Relaxed structures from a DFT study of the reaction Ru(tmm)(CO)2* → Ru(CO)2* + tmm* on Ru(0001) precovered with 9.8 O per nm²

They can include metastable forms and reference structures, such as a clean host or a free molecule. Learned potentials proposed many of the starting structures, and made any amorphous part.

A slab (O10Ru64), relaxed in rev-vdW-DF2 with the first 32 atoms held:
74
Lattice="10.8425 0 0 -5.4212 9.3898 0 0 0 25" pbc="T T F"
Ru 0 1.565 6
Ru 2.711 1.565 6
Ru 5.421 1.565 6
Ru 8.132 1.565 6
Ru -1.355 3.912 6
Ru 1.355 3.912 6
Ru 4.066 3.912 6
Ru 6.777 3.912 6
Ru -2.711 6.26 6
Ru 0 6.26 6
Ru 2.711 6.26 6
Ru 5.421 6.26 6
Ru -4.066 8.607 6
Ru -1.355 8.607 6
Ru 1.355 8.607 6
Ru 4.066 8.607 6
Ru 1.355 0.783 8.138
Ru 4.066 0.783 8.138
Ru 6.777 0.783 8.138
Ru 9.487 0.783 8.138
Ru 0 3.13 8.138
Ru 2.711 3.13 8.138
Ru 5.421 3.13 8.138
Ru 8.132 3.13 8.138
Ru -1.355 5.477 8.138
Ru 1.355 5.477 8.138
Ru 4.066 5.477 8.138
Ru 6.777 5.477 8.138
Ru -2.711 7.825 8.138
Ru 0 7.825 8.138
Ru 2.711 7.825 8.138
Ru 5.421 7.825 8.138
Ru -0.006 1.566 10.286
Ru 2.714 1.56 10.262
Ru 5.421 1.556 10.28
Ru 8.133 1.567 10.254
Ru -1.363 3.92 10.257
Ru 1.354 3.915 10.263
Ru 4.056 3.928 10.255
Ru 6.78 3.915 10.286
Ru -2.709 6.259 10.265
Ru -0.006 6.261 10.27
Ru 2.716 6.261 10.261
Ru 5.412 6.268 10.271
Ru -4.08 8.605 10.254
Ru -1.359 8.614 10.259
Ru 1.359 8.614 10.279
Ru 4.067 8.601 10.274
Ru 0.011 3.173 12.313
Ru -1.361 5.442 12.324
Ru 1.322 0.824 12.424
Ru 9.535 0.8 12.416
Ru 2.653 3.129 12.416
Ru 5.439 3.13 12.415
Ru 8.159 3.225 12.377
Ru 1.297 5.444 12.367
Ru 6.861 5.429 12.38
Ru -2.683 7.788 12.412
Ru -0.02 7.78 12.419
Ru 4.071 0.776 12.528
Ru 6.781 0.817 12.481
Ru 4.055 5.453 12.465
Ru 2.695 7.814 12.482
Ru 5.436 7.841 12.469
O 8.242 1.729 13.628
O 4.05 3.883 13.637
O 5.557 6.181 13.627
O -4.03 8.616 13.64
O 2.596 1.622 13.684
O 5.467 1.636 13.706
O 2.584 6.171 13.657
O -1.355 8.468 13.694
O 1.319 8.568 13.665
O 4.087 8.652 13.692
